Relaxed structures from a DFT study of the reaction SiH2(g) + H* → SiH3* (insertion in a surface bond) at a surface Si atom on H-covered 4H-SiC(0001)

They can include metastable forms and reference structures, such as a clean host or a free molecule. Learned potentials proposed many of the starting structures, and made any amorphous part.

A slab (C48H26Si49), relaxed in r2SCAN+rVV10 with the first 36 atoms held:
123
Lattice="10.6518 0 0 -5.3259 9.2247 0 0 0 25" pbc="T T F"
H 1.775 0 6
H 7.101 0 6
H -0.888 1.538 6
H 4.438 1.538 6
H 1.775 3.075 6
H 7.101 3.075 6
H -0.888 4.612 6
H 4.438 4.612 6
H -3.551 6.15 6
H 1.775 6.15 6
H -0.888 7.687 6
H 4.438 7.687 6
C 1.775 0 7.08
C 7.101 0 7.08
C -0.888 1.538 7.08
C 4.438 1.538 7.08
C 1.775 3.075 7.08
C 7.101 3.075 7.08
C -0.888 4.612 7.08
C 4.438 4.612 7.08
C -3.551 6.15 7.08
C 1.775 6.15 7.08
C -0.888 7.687 7.08
C 4.438 7.687 7.08
Si 3.551 0 7.707
Si 8.877 0 7.707
Si 0.888 1.538 7.707
Si 6.213 1.538 7.707
Si -1.775 3.075 7.707
Si 3.551 3.075 7.707
Si 0.888 4.612 7.707
Si 6.213 4.612 7.707
Si -1.775 6.15 7.707
Si 3.551 6.15 7.707
Si -4.438 7.687 7.707
Si 0.888 7.687 7.707
C 3.549 0.002 9.588
C 8.877 0 9.588
C 0.888 1.539 9.59
C 6.213 1.538 9.588
C -1.773 3.075 9.588
C 3.549 3.075 9.59
C 0.888 4.611 9.59
C 6.213 4.612 9.588
C 3.549 6.148 9.588
C -1.775 6.15 9.588
C -4.439 7.688 9.588
C 0.887 7.687 9.588
Si 0.001 0.003 10.223
Si 5.325 0 10.22
Si 2.662 1.539 10.228
Si 7.99 1.538 10.22
Si 0.002 3.075 10.228
Si 5.323 3.075 10.223
Si -2.662 4.611 10.22
Si 2.662 4.611 10.228
Si 0.001 6.147 10.223
Si 5.325 6.149 10.22
Si -2.663 7.689 10.22
Si 2.663 7.686 10.22
C 0.002 0.004 12.114
C 5.324 0.001 12.107
C 2.662 1.54 12.123
C 7.991 1.539 12.107
C 0.003 3.075 12.123
C 5.321 3.075 12.114
C -2.661 4.611 12.107
C 2.662 4.61 12.123
C 0.002 6.146 12.114
C 5.324 6.148 12.107
C -2.663 7.69 12.107
C 2.663 7.685 12.107
Si 3.55 0.001 12.742
Si 6.216 1.538 12.73
Si -1.774 3.075 12.742
Si 6.216 4.612 12.73
Si 3.55 6.149 12.742
Si -1.776 6.152 12.731
Si 0.886 7.689 12.731
Si 6.212 7.686 12.73
Si 3.55 9.222 12.73
Si 0.889 1.54 12.759
Si 3.547 3.075 12.759
Si 0.889 4.609 12.759
C 3.549 0.002 14.631
C 6.221 1.538 14.607
C -1.773 3.075 14.631
C 6.221 4.612 14.607
C 3.549 6.147 14.631
C -1.779 6.157 14.608
C 0.883 7.694 14.608
C 6.209 7.681 14.607
C 3.547 9.218 14.608
C 0.888 1.537 14.657
C 3.55 3.075 14.657
C 0.888 4.612 14.657
Si 7.101 0 15.228
Si 4.458 1.532 15.244
Si 9.75 1.523 15.243
Si 7.1 3.075 15.235
Si -0.902 4.626 15.244
Si 4.457 4.618 15.243
Si -3.551 6.15 15.228
Si 1.77 6.169 15.244
Si -0.887 7.686 15.235
Si 4.439 7.688 15.235
Si -3.556 9.205 15.244
Si 1.776 3.074 15.322
H 7.101 0 16.719
H 4.539 1.504 16.729
H 9.686 1.468 16.729
H 7.083 3.075 16.726
H 4.538 4.645 16.729
H -0.966 4.681 16.73
H -3.551 6.15 16.72
H 1.754 6.253 16.729
H -0.879 7.672 16.726
H 4.447 7.702 16.726
H -3.572 9.121 16.729
H 2.405 1.988 16.979
H 0.523 3.073 16.981
H 2.403 4.162 16.984
Si 1.777 3.072 17.846
